Relaxed point defects in InGaP2 (R3m)

Each is one defect in a periodic cell, named by the atoms that it adds and removes. Nearby atoms may have rearranged, and its site needn't be the most stable one. Unless it was free, the lattice is the bulk crystal's, which may come from another functional.

One interstitial H atom (Ga12HIn12P24, charge +1), loosely relaxed in r2SCAN:
49
Lattice="-8.0288 2.3177 -6.5871 -2.0072 -8.112 -6.5871 -10.036 1.1589 6.5871" pbc="T T T"
P -9.7 -5.594 -10.716
Ga -9.977 -3.341 -9.865
P -4.026 -6.95 -7.526
P -14.059 -3.472 -7.532
P -10.031 -3.478 -7.526
P -6.015 -3.469 -7.53
P -8.035 -0.004 -7.526
In -16.061 -4.637 -6.583
In -12.061 -4.617 -6.602
In -8.014 -4.623 -6.589
In -4.021 -4.638 -6.58
In -14.063 -1.163 -6.578
In -10.058 -1.153 -6.606
In -6.029 -1.158 -6.581
P -12.035 -4.667 -4.043
P -15.988 -4.624 -4.031
P -8.009 -4.619 -4.039
P -4.005 -4.635 -4.029
P -10.081 -1.251 -4.044
P -14.061 -1.157 -4.031
P -18.021 -1.102 -4.032
P -6.019 -1.145 -4.029
P -12.147 2.329 -4.045
H -8.801 1.875 -3.562
Ga -14.025 -5.808 -3.297
Ga -10.005 -5.768 -3.31
Ga -6.011 -5.773 -3.284
Ga -12.099 -2.381 -3.293
Ga -16.044 -2.308 -3.291
Ga -8.007 -2.312 -3.281
Ga -4.029 -2.324 -3.296
Ga -14.139 1.155 -3.294
Ga -5.883 1.15 -3.28
Ga -10.567 0.855 -3.136
P -10.014 -5.777 -0.964
P -12.051 -2.327 -0.941
P -8.032 -2.322 -0.943
P -4.033 -2.324 -0.945
P -10.066 1.145 -0.915
P -14.066 1.165 -0.942
P -6.025 1.171 -0.94
In -12.032 -6.942 -0.084
In -10.044 -3.472 0.004
In -12.094 -0.024 0.039
In -8.025 -0.018 -0.014
In -4.026 -0.015 -0.02
P -8.059 0.035 2.545
P -12.061 -0.009 2.578
Ga -10.035 -1.127 3.291

One interstitial H atom (Ga12HIn12P24, charge -1), loosely relaxed in r2SCAN:
49
Lattice="-8.0288 2.3177 -6.5871 -2.0072 -8.112 -6.5871 -10.036 1.1589 6.5871" pbc="T T T"
P -9.928 -5.726 -10.614
Ga -10 -3.445 -9.878
P -4.009 -6.94 -7.574
P -8.011 0 -7.578
P -14.052 -3.471 -7.534
P -6.027 -3.481 -7.548
P -10.04 -3.431 -7.532
In -12.033 -4.688 -6.66
In -16.071 -4.632 -6.614
In -8.051 -4.645 -6.624
In -4.026 -4.643 -6.596
In -6.032 -1.165 -6.596
In -10.033 -1.089 -6.552
In -8.07 2.294 -6.567
H -10.013 1.171 -5.474
P -12.044 -4.66 -4.08
P -16.034 -4.634 -4.055
P -8.026 -4.634 -4.057
P -18.048 -1.142 -4.057
P -4.02 -4.648 -4.041
P -10.053 -1.268 -4.015
P -14.04 -1.155 -4.034
P -6.04 -1.151 -4.041
P -12.146 2.357 -4.014
Ga -10.034 1.161 -3.742
Ga -14.039 -5.809 -3.337
Ga -10.031 -5.791 -3.319
Ga -6.046 -5.787 -3.297
Ga -12.049 -2.369 -3.301
Ga -16.043 -2.312 -3.319
Ga -8.035 -2.341 -3.297
Ga -4.031 -2.323 -3.334
Ga -14.099 1.177 -3.302
Ga -5.983 1.181 -3.291
P -10.025 1.168 -1.157
P -10.055 -5.807 -0.969
P -4.027 -2.323 -0.981
P -12.054 -2.322 -0.948
P -8.026 -2.318 -0.946
P -5.986 1.136 -0.945
P -14.06 1.153 -0.949
In -11.981 0.036 -0.078
In -8.07 0.039 -0.073
In -10.04 -3.492 -0.028
In -6.02 -3.474 -0.002
In -3.96 -0.029 0.034
P -12.056 -0.008 2.501
P -8.05 0.014 2.505
Ga -10.039 -1.142 3.244

One interstitial H atom (Ga23HIn23P46, atomic moments summing to 0.5 μB), relaxed in r2SCAN:
93
Lattice="0 2.3177 13.1741 12.0432 -2.3177 6.5871 10.036 10.4297 0" pbc="T T T"
P 10.512 10.703 2.392
P 4.114 -0.006 2.549
P 6.02 3.439 2.556
P 7.966 6.859 2.558
P 12.041 6.963 2.558
H 9.219 9.958 2.825
Ga 4.025 2.303 3.291
Ga 8.04 2.308 3.294
Ga 5.983 5.736 3.286
Ga 10.027 5.788 3.296
Ga 12.197 9.272 3.29
P 4.018 2.314 5.644
P 8.038 2.315 5.647
P 12.05 2.319 5.65
P 6.022 5.794 5.636
P 10.038 5.789 5.644
P 14.051 5.801 5.645
P 12.04 9.273 5.635
P 16.067 9.27 5.645
P 10.042 -1.165 5.656
P 7.975 9.24 5.679
In 2.009 1.158 6.587
In 6.027 1.157 6.588
In 10.044 1.157 6.593
In 14.06 1.17 6.596
In 4.017 4.639 6.574
In 8.024 4.633 6.585
In 12.047 4.637 6.593
In 16.056 4.644 6.595
In 10.021 8.108 6.571
In 14.047 8.117 6.592
In 18.061 8.101 6.602
P 2.004 1.167 9.143
P 6.023 1.158 9.143
P 10.049 1.153 9.148
P 14.109 1.237 9.149
P 4.039 4.647 9.122
P 8.034 4.636 9.14
P 12.038 4.645 9.147
P 16.061 4.66 9.149
P 10.014 8.117 9.135
P 13.998 8.121 9.145
P 17.95 8.108 9.153
Ga 2.037 3.494 9.832
Ga 8.024 -0.005 9.884
Ga 12.128 0.127 9.88
Ga 6.028 3.475 9.868
Ga 10.034 3.475 9.873
Ga 14.065 3.527 9.88
Ga 19.763 6.773 9.947
Ga 8.018 6.95 9.877
Ga 12.005 6.959 9.875
Ga 15.979 6.965 9.885
Ga 10.03 10.428 9.877
Ga 14.04 10.435 9.876
P 8.027 0.002 12.233
P 12.046 -0.002 12.226
P 2.076 3.516 12.169
P 6.043 3.481 12.222
P 10.047 3.482 12.227
P 14.051 3.487 12.234
P 8.035 6.957 12.23
P 12.037 6.962 12.23
P 16.043 6.953 12.238
P 10.035 10.438 12.238
P 14.053 10.435 12.23
In 0.074 2.36 13.073
In 4.037 2.322 13.169
In 8.043 2.32 13.175
In 12.045 2.315 13.177
In 6.026 5.794 13.174
In 10.036 5.796 13.18
In 14.036 5.8 13.189
In 18.022 5.774 13.221
In 8.019 9.272 13.18
In 12.043 9.277 13.177
In 16.054 9.268 13.179
In 20.064 9.26 13.158
P 8.072 2.317 15.73
P 12.059 2.321 15.732
P 10.042 5.792 15.734
P 14.049 5.799 15.743
P 16.066 9.269 15.734
P 20.079 9.273 15.722
P 18.049 5.787 15.764
Ga 6.082 1.153 16.466
Ga 10.056 1.154 16.468
Ga 12.046 4.635 16.47
Ga 16.048 4.633 16.477
Ga 14.047 8.115 16.466
Ga 18.069 8.11 16.461
P 16.063 4.645 18.827
P 18.067 8.114 18.814
